Relaxed structures from a DFT study of interstitial Cl at the 90° Shockley partial in Si (Fd-3m)

They can include metastable forms and reference structures, such as a clean host or a free molecule. Learned potentials proposed many of the starting structures, and made any amorphous part.

The defect in the dipole's cell (ClSi576, charge -1), relaxed in r2SCAN:
577
Lattice="18.8602 -18.9094 0.0129 21.0645 18.9094 -0.0214 0 0 15.3992" pbc="T T T"
Si 19.679 -16.15 0.01
Si 21.861 -15.346 0.016
Si 21.753 -12.99 0.012
Si 17.33 -12.181 0.012
Si 23.936 -12.16 0.011
Si 10.55 -9.86 0.015
Si 17.275 -9.822 0.009
Si 23.899 -9.82 0.007
Si 19.496 -9.045 0.009
Si 19.507 -6.688 0.009
Si 26.111 -6.702 -0.001
Si 8.264 -5.884 0.01
Si 15.063 -5.897 0.004
Si 21.729 -5.903 0.006
Si 28.327 -5.942 0.021
Si 28.349 -3.599 0.029
Si 15.16 -3.535 0.004
Si 21.813 -3.547 0.004
Si 3.687 -2.759 0.019
Si 17.424 -2.758 0.003
Si 17.733 -0.412 0.011
Si 1.1 0.395 0.027
Si 20.258 2.745 0.004
Si 7.357 2.79 0.001
Si 13.758 2.888 0.017
Si 22.497 3.548 0
Si 15.966 3.6 0.007
Si 29.344 5.845 0.026
Si 16.026 5.937 0.009
Si 22.622 5.904 0.003
Si 18.236 6.709 0.003
Si 24.861 6.683 0.004
Si 24.899 9.048 0.003
Si 11.648 9.062 -0.009
Si 18.254 9.057 0.005
Si 13.853 9.827 0.026
Si 20.462 9.849 -0.002
Si 27.132 9.833 0.012
Si 20.425 12.205 -0.004
Si 27.109 12.207 0
Si 16.018 12.943 -0.01
Si 22.635 12.993 -0.005
Si 22.543 15.351 -0.008
Si 18.105 16.132 -0.009
Si 3.363 -0.4 0.079
Si 7.641 0.426 0.071
Si 13.823 12.162 0.059
Si 30.563 -2.859 0.167
Si 13.357 0.606 0.262
Si 31.076 -0.612 0.676
Si 11.146 0.614 1.256
Si 33.313 -0.603 1.675
Si 11.721 -3.43 1.806
Si 10.593 2.866 1.76
Si 16.394 -16.144 1.937
Si 18.582 -15.34 1.942
Si 18.444 -12.985 1.938
Si 25.036 -12.958 1.923
Si 13.974 -12.201 1.938
Si 20.647 -12.197 1.937
Si 13.923 -9.821 1.929
Si 20.595 -9.845 1.933
Si 27.189 -9.818 1.907
Si 22.8 -9.053 1.934
Si 29.408 -9.095 1.927
Si 9.43 -9.043 1.943
Si 16.156 -9.04 1.939
Si 29.393 -6.775 1.935
Si 16.167 -6.673 1.941
Si 22.801 -6.709 1.932
Si 9.438 -6.64 1.93
Si 18.408 -5.9 1.937
Si 25.011 -5.943 1.926
Si 11.684 -5.828 1.869
Si 25.053 -3.605 1.925
Si 4.841 -3.535 1.949
Si 18.5 -3.542 1.939
Si 33.741 -2.891 1.928
Si 20.741 -2.751 1.93
Si 14.051 -2.706 1.909
Si 27.395 -0.554 1.875
Si 21.02 -0.403 1.913
Si 23.279 0.389 1.864
Si 37.734 0.401 1.913
Si 23.589 2.734 1.919
Si 4.099 2.76 1.933
Si 16.977 2.75 1.937
Si 19.198 3.545 1.933
Si 25.866 3.495 1.913
Si 6.247 3.609 1.905
Si 12.727 3.726 1.922
Si 33.43 3.683 1.917
Si 19.307 5.9 1.929
Si 25.977 5.869 1.922
Si 32.775 5.939 1.922
Si 12.747 6.034 1.931
Si 14.961 6.737 1.935
Si 21.529 6.699 1.928
Si 8.353 6.768 1.862
Si 28.266 9.035 1.938
Si 14.959 9.066 1.946
Si 21.562 9.058 1.927
Si 17.159 9.848 1.93
Si 23.786 9.847 1.926
Si 17.118 12.193 1.928
Si 23.761 12.211 1.924
Si 19.312 12.988 1.923
Si 25.984 13.009 1.926
Si 19.216 15.339 1.915
Si 21.404 16.14 1.915
Si 21.101 18.5 1.924
Si 31.587 -6.009 2.023
Si 27.26 -2.881 1.955
Si 7.065 -2.708 1.956
Si 14.537 -0.381 2.007
Si 4.493 0.412 2.001
Si 16.749 0.398 1.961
Si 29.596 2.485 2.036
Si 28.23 6.641 1.96
Si 31.561 -3.683 2.093
Si 6.805 -0.341 2.108
Cl 31.771 2.233 2.059
Si 29.541 0.154 2.299
Si 11.245 -0.347 3.462
Si 34.296 0.35 3.671
Si 9.485 3.683 3.694
Si 26.089 -9.073 3.841
Si 12.78 -9.03 3.849
Si 12.792 -6.633 3.824
Si 10.663 -2.652 3.753
Si 24.222 -0.418 3.837
Si 36.594 -0.415 3.787
Si 26.43 0.342 3.801
Si 1.119 0.402 3.848
Si 13.701 2.778 3.827
Si 22.508 3.543 3.85
Si 22.63 5.903 3.85
Si 9.461 6.008 3.764
Si 24.872 6.687 3.847
Si 24.915 9.061 3.846
Si 20.417 12.195 3.849
Si 27.151 12.253 3.847
Si 22.625 12.984 3.847
Si 22.525 15.34 3.841
Si 18.112 16.145 3.839
Si 19.684 -16.147 3.875
Si 15.334 -15.345 3.911
Si 21.864 -15.341 3.872
Si 15.111 -12.988 3.873
Si 21.749 -12.991 3.864
Si 17.326 -12.194 3.866
Si 23.939 -12.194 3.859
Si 10.549 -9.866 3.865
Si 23.89 -9.852 3.857
Si 17.275 -9.835 3.862
Si 19.495 -9.054 3.86
Si 19.507 -6.698 3.859
Si 26.075 -6.747 3.852
Si 28.293 -6.05 3.858
Si 15.048 -5.871 3.864
Si 21.726 -5.907 3.858
Si 8.325 -5.805 3.864
Si 28.295 -3.745 3.87
Si 21.808 -3.555 3.856
Si 34.815 -3.605 3.878
Si 15.119 -3.498 3.871
Si 8.318 -3.391 3.854
Si 3.662 -2.768 3.865
Si 24.028 -2.771 3.854
Si 17.404 -2.746 3.867
Si 3.349 -0.407 3.871
Si 17.718 -0.401 3.923
Si 13.441 0.42 3.899
Si 19.977 0.394 3.875
Si 20.268 2.743 3.857
Si 26.856 2.683 3.914
Si 34.226 2.741 3.915
Si 7.313 2.892 3.857
Si 15.916 3.551 3.858
Si 29.341 5.831 3.906
Si 16.005 5.903 3.859
Si 31.606 6.638 3.874
Si 18.219 6.688 3.853
Si 11.654 6.772 3.852
Si 18.244 9.039 3.851
Si 11.643 9.093 3.859
Si 13.861 9.818 3.878
Si 20.452 9.839 3.852
Si 27.151 9.862 3.856
Si 13.839 12.142 3.911
Si 16.018 12.96 3.862
Si 30.432 -2.877 4.025
Si 7.717 0.601 4.124
Si 29.155 3.444 4.083
Si 29.832 -0.639 4.545
Si 9.921 0.605 5.124
Si 27.634 -0.63 5.543
Si 10.462 2.849 5.625
Si 11.713 -3.438 5.738
Si 33.412 -0.413 5.697
Si 37.721 0.393 5.713
Si 8.368 6.749 5.715
Si 21.121 18.506 5.747
Si 16.402 -16.154 5.838
Si 18.586 -15.347 5.818
Si 18.439 -12.991 5.798
Si 25.036 -12.944 5.797
Si 13.954 -12.201 5.787
Si 20.643 -12.202 5.792
Si 13.917 -9.828 5.772
Si 20.592 -9.848 5.789
Si 27.197 -9.828 5.761
Si 22.797 -9.058 5.782
Si 29.404 -9.066 5.796
Si 9.43 -9.044 5.792
Si 16.15 -9.048 5.783
Si 16.17 -6.684 5.78
Si 22.801 -6.714 5.784
Si 29.391 -6.744 5.805
Si 9.437 -6.647 5.785
Si 31.596 -5.997 5.843
Si 18.409 -5.909 5.783
Si 25.01 -5.947 5.778
Si 11.68 -5.834 5.762
Si 4.825 -3.553 5.781
Si 18.507 -3.554 5.782
Si 25.05 -3.614 5.783
Si 27.26 -2.913 5.776
Si 20.747 -2.755 5.784
Si 33.692 -2.783 5.773
Si 7.035 -2.711 5.771
Si 14.014 -2.699 5.819
Si 21.031 -0.41 5.799
Si 4.331 0.406 5.824
Si 16.588 0.405 5.846
Si 23.253 0.401 5.787
Si 16.965 2.745 5.786
Si 23.553 2.748 5.798
Si 4.103 2.771 5.787
Si 19.195 3.54 5.78
Si 25.801 3.535 5.817
Si 32.874 3.523 5.759
Si 6.257 3.63 5.802
Si 12.675 3.58 5.753
Si 12.715 5.926 5.762
Si 19.305 5.898 5.778
Si 25.97 5.895 5.781
Si 32.797 5.889 5.781
Si 14.927 6.695 5.784
Si 21.53 6.691 5.776
Si 28.226 6.672 5.811
Si 14.942 9.036 5.8
Si 21.562 9.05 5.775
Si 28.262 9.054 5.787
Si 17.149 9.819 5.777
Si 23.787 9.835 5.774
Si 17.12 12.162 5.773
Si 23.756 12.2 5.769
Si 19.307 12.988 5.772
Si 25.977 12.993 5.771
Si 19.218 15.345 5.768
Si 21.409 16.143 5.768
Si 31.565 -3.673 5.895
Si 6.539 -0.376 5.884
Si 14.271 -0.34 5.946
Si 30.636 2.669 5.867
Si 31.211 0.364 6.143
Si 9.825 -0.374 7.31
Si 26.733 0.333 7.549
Si 10.415 -2.683 7.596
Si 24.417 -0.414 7.645
Si 34.509 0.374 7.598
Si 9.486 3.675 7.585
Si 9.455 5.998 7.641
Si 19.691 -16.149 7.738
Si 21.869 -15.344 7.73
Si 15.083 -12.995 7.717
Si 21.757 -12.988 7.717
Si 17.304 -12.2 7.718
Si 23.939 -12.157 7.714
Si 10.553 -9.864 7.716
Si 17.262 -9.837 7.714
Si 23.902 -9.816 7.71
Si 12.784 -9.052 7.698
Si 19.486 -9.052 7.712
Si 26.109 -9.036 7.687
Si 12.811 -6.67 7.675
Si 19.505 -6.694 7.712
Si 26.117 -6.696 7.702
Si 8.265 -5.883 7.71
Si 15.06 -5.899 7.706
Si 21.729 -5.903 7.71
Si 28.331 -5.932 7.724
Si 28.364 -3.586 7.733
Si 34.796 -3.624 7.68
Si 8.194 -3.51 7.698
Si 15.158 -3.537 7.706
Si 21.822 -3.546 7.711
Si 3.686 -2.76 7.721
Si 17.421 -2.759 7.707
Si 24.053 -2.754 7.704
Si 17.73 -0.414 7.716
Si 36.723 -0.408 7.661
Si 1.099 0.395 7.735
Si 19.955 0.399 7.7
Si 20.252 2.745 7.714
Si 27.013 2.691 7.662
Si 34.02 2.71 7.703
Si 7.363 2.79 7.7
Si 13.755 2.888 7.715
Si 29.329 3.436 7.735
Si 22.489 3.55 7.721
Si 15.962 3.601 7.706
Si 36.239 3.552 7.702
Si 29.366 5.831 7.718
Si 16.025 5.938 7.709
Si 22.625 5.905 7.706
Si 31.609 6.647 7.701
Si 11.659 6.739 7.682
Si 18.235 6.711 7.703
Si 24.867 6.684 7.71
Si 24.901 9.049 7.704
Si 11.649 9.061 7.691
Si 18.252 9.059 7.706
Si 13.853 9.828 7.725
Si 27.135 9.832 7.715
Si 20.461 9.851 7.699
Si 20.424 12.206 7.697
Si 27.11 12.206 7.701
Si 16.016 12.948 7.687
Si 22.634 12.994 7.696
Si 22.541 15.352 7.695
Si 18.098 16.136 7.688
Si 3.363 -0.401 7.784
Si 7.642 0.426 7.772
Si 13.823 12.162 7.758
Si 30.58 -2.851 7.855
Si 13.355 0.606 7.961
Si 31.117 -0.603 8.348
Si 11.145 0.613 8.956
Si 33.324 -0.597 9.358
Si 11.72 -3.43 9.505
Si 10.594 2.865 9.459
Si 16.334 -16.145 9.641
Si 18.541 -15.344 9.644
Si 18.435 -12.988 9.638
Si 25.041 -12.957 9.623
Si 13.9 -12.254 9.637
Si 20.642 -12.196 9.636
Si 13.894 -9.863 9.629
Si 20.598 -9.841 9.633
Si 27.192 -9.817 9.607
Si 16.13 -9.063 9.639
Si 29.41 -9.095 9.626
Si 9.432 -9.041 9.642
Si 22.806 -9.04 9.634
Si 29.396 -6.774 9.634
Si 16.158 -6.69 9.641
Si 22.821 -6.69 9.632
Si 9.438 -6.64 9.63
Si 18.399 -5.909 9.637
Si 25.036 -5.907 9.626
Si 11.683 -5.827 9.569
Si 25.114 -3.555 9.627
Si 4.842 -3.536 9.649
Si 18.499 -3.548 9.64
Si 33.735 -2.888 9.627
Si 20.741 -2.752 9.631
Si 14.048 -2.706 9.608
Si 21.027 -0.403 9.614
Si 27.584 -0.426 9.587
Si 23.288 0.394 9.565
Si 37.709 0.403 9.615
Si 23.619 2.738 9.619
Si 4.118 2.76 9.634
Si 16.968 2.752 9.637
Si 32.73 3.391 9.626
Si 19.185 3.549 9.634
Si 25.912 3.494 9.614
Si 6.261 3.611 9.605
Si 12.728 3.726 9.622
Si 32.725 5.803 9.62
Si 19.305 5.902 9.629
Si 25.995 5.868 9.621
Si 12.747 6.034 9.63
Si 14.961 6.739 9.635
Si 21.528 6.703 9.628
Si 8.357 6.77 9.562
Si 28.273 9.027 9.637
Si 14.958 9.068 9.646
Si 21.561 9.061 9.627
Si 23.786 9.849 9.626
Si 17.156 9.853 9.629
Si 17.114 12.198 9.627
Si 23.761 12.212 9.624
Si 19.308 12.991 9.623
Si 25.985 13.008 9.626
Si 19.207 15.342 9.615
Si 21.395 16.143 9.616
Si 21.085 18.502 9.626
Si 31.587 -6.005 9.721
Si 27.332 -2.784 9.658
Si 7.066 -2.708 9.656
Si 14.533 -0.381 9.707
Si 4.496 0.411 9.702
Si 16.742 0.399 9.661
Si 30.376 2.648 9.73
Si 28.252 6.63 9.659
Si 31.56 -3.679 9.79
Si 6.807 -0.342 9.808
Si 29.784 0.345 10.014
Si 11.245 -0.347 11.162
Si 34.242 0.339 11.382
Si 9.49 3.683 11.395
Si 19.694 -16.146 11.55
Si 26.092 -9.066 11.538
Si 12.776 -9.03 11.544
Si 26.083 -6.739 11.549
Si 12.791 -6.635 11.522
Si 21.821 -3.552 11.549
Si 24.044 -2.758 11.545
Si 10.662 -2.651 11.452
Si 24.266 -0.407 11.521
Si 36.562 -0.414 11.487
Si 1.113 0.402 11.545
Si 26.48 0.373 11.476
Si 20.264 2.744 11.547
Si 33.988 2.705 11.53
Si 13.698 2.778 11.528
Si 22.502 3.545 11.53
Si 36.222 3.534 11.535
Si 22.634 5.905 11.545
Si 9.463 6.008 11.464
Si 31.608 6.641 11.55
Si 24.878 6.688 11.54
Si 18.242 9.041 11.55
Si 24.917 9.061 11.543
Si 20.415 12.197 11.548
Si 27.152 12.251 11.545
Si 22.623 12.985 11.545
Si 22.523 15.341 11.539
Si 18.101 16.148 11.54
Si 21.871 -15.339 11.559
Si 15.075 -13.01 11.554
Si 21.752 -12.989 11.559
Si 17.298 -12.212 11.559
Si 23.941 -12.19 11.556
Si 10.552 -9.869 11.562
Si 17.262 -9.849 11.557
Si 23.894 -9.848 11.554
Si 19.486 -9.06 11.557
Si 19.508 -6.702 11.555
Si 28.299 -6.038 11.554
Si 15.045 -5.873 11.562
Si 21.729 -5.904 11.554
Si 8.326 -5.806 11.563
Si 28.311 -3.731 11.562
Si 34.805 -3.601 11.582
Si 15.117 -3.5 11.568
Si 8.318 -3.392 11.554
Si 3.66 -2.769 11.563
Si 17.401 -2.746 11.563
Si 3.345 -0.408 11.569
Si 17.714 -0.401 11.619
Si 13.439 0.421 11.599
Si 19.972 0.395 11.567
Si 26.978 2.696 11.577
Si 7.32 2.892 11.558
Si 15.912 3.552 11.559
Si 29.362 5.825 11.616
Si 16.004 5.905 11.559
Si 18.217 6.691 11.552
Si 11.656 6.772 11.552
Si 11.644 9.092 11.558
Si 13.86 9.821 11.579
Si 20.45 9.841 11.551
Si 27.153 9.861 11.551
Si 13.836 12.145 11.612
Si 16.014 12.964 11.563
Si 30.445 -2.865 11.727
Si 29.32 3.429 11.686
Si 7.72 0.601 11.824
Si 29.881 -0.614 12.227
Si 9.922 0.604 12.825
Si 27.661 -0.618 13.219
Si 10.463 2.849 13.328
Si 16.394 -16.153 13.436
Si 11.712 -3.438 13.437
Si 33.404 -0.414 13.428
Si 37.706 0.39 13.406
Si 25.805 3.535 13.44
Si 8.369 6.749 13.413
Si 21.112 18.505 13.443
Si 18.58 -15.347 13.467
Si 18.437 -12.991 13.481
Si 25.036 -12.944 13.494
Si 13.952 -12.2 13.478
Si 20.642 -12.201 13.484
Si 13.917 -9.828 13.467
Si 20.592 -9.847 13.483
Si 27.197 -9.828 13.458
Si 22.798 -9.056 13.477
Si 29.404 -9.066 13.493
Si 9.43 -9.044 13.485
Si 16.15 -9.047 13.479
Si 16.17 -6.684 13.476
Si 22.803 -6.711 13.479
Si 29.391 -6.743 13.5
Si 9.437 -6.647 13.485
Si 31.595 -5.993 13.546
Si 18.409 -5.908 13.478
Si 25.014 -5.942 13.473
Si 11.68 -5.834 13.461
Si 4.825 -3.553 13.478
Si 18.507 -3.553 13.476
Si 25.059 -3.607 13.474
Si 27.27 -2.901 13.465
Si 20.747 -2.755 13.473
Si 33.692 -2.783 13.492
Si 7.035 -2.711 13.469
Si 14.013 -2.699 13.517
Si 21.033 -0.41 13.483
Si 4.332 0.406 13.519
Si 16.587 0.405 13.543
Si 23.255 0.403 13.457
Si 16.965 2.745 13.483
Si 23.557 2.748 13.462
Si 4.104 2.771 13.478
Si 19.195 3.54 13.473
Si 32.865 3.523 13.498
Si 6.258 3.63 13.499
Si 12.675 3.58 13.456
Si 12.715 5.926 13.462
Si 19.305 5.898 13.475
Si 25.97 5.895 13.476
Si 32.795 5.891 13.466
Si 14.927 6.695 13.485
Si 21.53 6.691 13.471
Si 28.224 6.674 13.502
Si 14.942 9.036 13.5
Si 21.562 9.05 13.472
Si 28.262 9.056 13.484
Si 17.149 9.819 13.476
Si 23.787 9.835 13.47
Si 17.119 12.162 13.472
Si 23.756 12.199 13.467
Si 19.306 12.989 13.471
Si 25.977 12.993 13.468
Si 19.216 15.346 13.465
Si 21.407 16.143 13.466
Si 31.561 -3.667 13.603
Si 6.54 -0.376 13.581
Si 14.27 -0.34 13.645
Si 30.632 2.665 13.609
Si 31.204 0.356 13.885
Si 9.825 -0.374 15.01
Si 26.695 0.312 15.22
Si 10.415 -2.683 15.295
Si 24.387 -0.42 15.326
Si 34.52 0.378 15.323
Si 26.903 2.681 15.325
Si 34.233 2.753 15.309
Si 29.174 3.456 15.349
Si 9.481 3.675 15.286
Si 9.453 5.998 15.34
Si 15.335 -15.323 15.368
Si 15.117 -12.969 15.398
Si 12.787 -9.051 15.394
Si 26.106 -9.04 15.383
Si 12.811 -6.669 15.374
Si 34.804 -3.63 15.385
Si 8.193 -3.51 15.398
Si 24.04 -2.762 15.392
Si 36.729 -0.413 15.369
Si 19.96 0.399 15.391
Si 31.606 6.647 15.379
Si 11.658 6.739 15.382
